Relaxed surfaces of Ca3V2O8 (R-3m)

Miller indices refer to the conventional cell with roughly a = 5.5 Å, c = 19.0 Å. A slab's termination, or an adsorbate's site, needn't be the most stable one. Unless it was free, the lattice is the bulk crystal's, which may come from another functional.

A (11-23) slab (15 Ca, 40 O and 10 V atoms), relaxed in r2SCAN+rVV10 with the first 29 atoms held:
65
Lattice="7.029 0 0 2.1407 9.2575 0 0 0 29.1539" pbc="T T F"
O 3.146 4.149 11.922
Ca 2.748 0.99 12.064
O 4.49 7.089 12.205
O 0.703 2.261 12.537
V 4.648 3.801 12.596
O 1.753 6.894 12.583
O 4.792 2.112 12.824
Ca 6.472 6.631 13.094
Ca 6.052 0.226 13.546
O 7.732 4.744 13.817
V 0.847 3.055 14.044
O 4.792 4.596 14.104
O 5.883 9.22 14.057
O 3.146 9.025 14.436
Ca 2.748 5.866 14.577
O 2.349 2.708 14.718
O 7.732 7.137 15.05
O 6.641 2.513 15.097
V 4.648 8.678 15.109
O 4.792 6.989 15.337
Ca 4.331 2.249 15.608
Ca 6.052 5.102 16.06
O 5.591 0.363 16.33
O 2.652 0.215 16.617
O 3.742 4.839 16.571
V 7.876 7.931 16.558
O 8.035 4.644 16.949
Ca 0.607 1.485 17.09
O 2.349 7.584 17.232
O 2.38 1.465 7.796
O 3.322 4.078 8.784
Ca 3.27 9.052 8.794
V 2.684 2.519 9.06
O 7.993 8.987 9.109
O 5.211 8.076 9.313
O 1.095 2.621 9.835
Ca 4.776 5.614 9.789
V 6.79 8.125 9.979
O 2.827 6.702 10.056
O 3.766 1.732 10.162
O 7.009 6.428 10.18
Ca 6.09 1.698 10.673
Ca 1.221 4.666 10.916
O 2.889 9.183 11.234
O 5.842 4.257 11.418
V 2.978 7.479 11.548
O 6.87 8.795 11.576
O 5.654 2.937 17.578
V 2.517 4.254 17.606
O 6.683 7.475 17.736
O 2.606 2.549 17.92
Ca 4.274 7.067 18.238
Ca 4.293 0.777 18.481
O 6.618 0.743 18.992
O 5.515 5.305 18.974
O 2.668 5.031 19.098
V 5.734 3.607 19.175
O 4.4 9.111 19.319
Ca 7.748 6.119 19.365
O 7.313 3.656 19.841
O 4.531 2.746 20.045
V 2.811 9.214 20.094
Ca 2.225 2.681 20.36
O 2.173 7.654 20.37
O 0.975 1.01 21.358

A (10-11) slab (18 Ca, 48 O and 12 V atoms), relaxed in r2SCAN+rVV10 with the first 28 atoms held:
78
Lattice="7.029 0 0 -2.7476 10.1018 0 0 0 28.8394" pbc="T T F"
Ca 2.141 2.072 12.116
Ca 4.281 7.123 12.116
Ca 5.865 3.472 13.022
Ca 0.977 8.523 13.022
O 4.186 1.205 13.159
O -0.703 6.256 13.159
O 0.096 1.477 13.334
O 1.146 3.955 13.334
O 2.237 6.528 13.334
O 3.287 9.006 13.334
O 3.883 4.313 13.566
O -1.006 9.364 13.566
V 2.381 4.949 13.977
V -2.507 10 13.977
V 4.041 1.266 14.862
V -0.847 6.317 14.862
O 2.539 1.903 15.274
O 4.68 6.954 15.274
O 5.276 2.26 15.505
O -0.703 4.739 15.505
O 0.388 7.311 15.505
O 1.438 9.79 15.505
O 2.237 5.01 15.68
O -2.652 10.061 15.68
Ca 0.557 2.743 15.817
Ca 2.698 7.794 15.817
Ca 4.281 4.144 16.723
Ca -0.607 9.195 16.723
O 1.425 1.864 8.228
O -0.118 4.259 8.173
Ca 4.287 10.031 8.202
Ca -1.035 6.429 8.541
O 2.09 9.461 8.517
O -0.758 8.964 8.581
Ca 3.66 1.687 8.699
O 3.851 4.015 8.702
O 3.923 7.515 8.744
O 5.925 1.778 9.047
V 0.255 2.88 9.014
O 1.147 6.765 9.038
V 2.352 7.939 9.281
V -0.737 9.317 10.237
V 4.169 4.39 10.297
O -1.439 5.361 10.53
O -2.275 9.976 10.55
O 3.152 0.462 10.651
O 0.703 3.233 10.657
O 2.97 5.352 11.005
O 2.372 8.278 10.984
O 4.348 2.881 11.131
O -0.516 7.903 11.141
Ca 5.456 0.613 11.223
Ca 0.778 5.684 11.206
Ca 5.854 0.551 17.617
Ca 0.756 5.582 17.634
O 2.05 3.363 17.699
O 4.215 8.386 17.708
O -1.436 5.914 17.835
O 6.191 2.988 17.856
O 1.129 0.703 18.188
O 0.831 8.034 18.182
O 3.809 1.291 18.289
O 2.973 5.906 18.309
V 4.394 6.876 18.543
V 2.271 1.949 18.602
V -0.818 3.327 19.558
O 0.387 4.501 19.802
V 1.279 8.386 19.825
O 2.638 9.489 19.793
O 4.64 3.751 20.096
O 4.712 7.251 20.137
Ca -2.126 9.579 20.14
O 6.473 1.806 20.322
O 2.291 2.302 20.258
Ca 2.569 4.837 20.298
Ca 4.276 1.235 20.637
O 0.109 9.403 20.611
O 1.652 7.007 20.667

A (11-20) slab (12 Ca, 32 O and 8 V atoms), relaxed in r2SCAN+rVV10 with the first 22 atoms held:
52
Lattice="7.029 0 0 2.7476 8.4825 0 0 0 26.0427" pbc="T T F"
Ca 0 0 11.65
Ca 3.305 1.668 11.65
O 0.994 2.243 11.65
O 5.287 2.669 11.65
V 6.789 3.427 11.65
V 2.988 5.056 11.65
O 4.49 5.814 11.65
O 8.782 6.24 11.65
Ca 6.472 6.814 11.65
O 2.045 0.162 12.996
O 2.843 4.08 13.047
O 6.933 4.403 13.047
O 7.732 8.321 12.996
V 5.129 0.815 14.393
O 6.63 1.573 14.393
O 3.894 1.998 14.393
Ca 1.584 2.573 14.393
Ca 4.888 4.241 14.393
Ca 8.193 5.909 14.393
O 5.883 6.484 14.393
O 3.146 6.91 14.393
V 4.648 7.668 14.393
O 1.706 0.087 7.596
O 8.07 8.395 7.596
O 3.811 2.104 8.703
O 5.966 6.378 8.703
V 5.166 1.047 8.78
O 6.447 2.19 8.824
O 3.33 6.293 8.824
V 4.61 7.435 8.78
Ca 1.606 1.993 8.939
Ca 8.171 6.489 8.939
Ca 4.888 4.241 9.245
O 5.09 0.01 10.22
O 4.686 8.472 10.22
O 2.867 3.948 10.349
O 6.91 4.535 10.349
O 2.022 0.293 15.693
O 7.755 8.189 15.693
O 6.827 4.231 15.823
O 2.95 4.251 15.823
Ca 0 0 16.797
Ca 3.282 2.248 17.104
Ca 6.494 6.234 17.104
O 5.47 2.051 17.219
O 4.306 6.431 17.219
O 1.077 2.137 17.34
V 6.751 3.194 17.263
V 3.026 5.288 17.263
O 8.699 6.346 17.34
O 3.182 4.154 18.446
O 6.595 4.329 18.446

A (01-15) slab (12 Ca, 32 O and 8 V atoms), relaxed in r2SCAN+rVV10 with the first 20 atoms held:
52
Lattice="5.4858 0 0 2.7429 10.1031 0 0 0 26.3923" pbc="T T F"
O 2.743 2.617 11.223
Ca 2.743 4.955 11.671
V 5.486 6.969 11.662
Ca 2.743 9.036 11.721
V 2.743 1 11.779
Ca 5.486 3.013 11.77
O 5.486 5.351 12.218
O 1.346 0.721 12.726
O 4.14 0.721 12.726
O 5.486 8.014 12.981
O 2.743 6.335 13.412
O 1.346 3.524 13.666
O 4.14 3.524 13.666
O 2.743 8.997 14.174
Ca 5.486 1.232 14.622
V 2.743 3.246 14.613
Ca 5.486 5.312 14.672
V 2.743 7.379 14.73
Ca 5.486 9.393 14.721
O 2.743 1.628 15.169
O 5.486 4.009 7.349
O 1.436 0.967 7.914
O 4.05 0.967 7.914
O 5.486 6.694 8.203
Ca 5.486 9.111 8.476
V 5.486 4.994 8.64
V 5.486 0.583 8.714
Ca 2.743 2.709 8.807
O 2.743 8.946 8.892
Ca 2.743 6.67 9.015
O 1.436 4.616 9.575
O 4.05 4.616 9.575
O 5.486 1.366 10.228
O 5.486 9.991 10.51
O 4.047 7.244 10.788
O 6.925 7.244 10.788
O 4.182 7.104 15.605
O 6.789 7.104 15.605
O 2.743 4.358 15.883
O 5.486 2.879 16.164
O 4.179 9.732 16.817
O 6.793 9.732 16.817
Ca 5.486 7.678 17.377
O 5.486 5.402 17.5
Ca 2.743 1.536 17.586
V 5.486 3.662 17.678
V 2.743 9.355 17.752
Ca 2.743 5.237 17.917
O 2.743 7.655 18.189
O 1.436 3.278 18.479
O 4.05 3.278 18.479
O 5.486 0.236 19.044
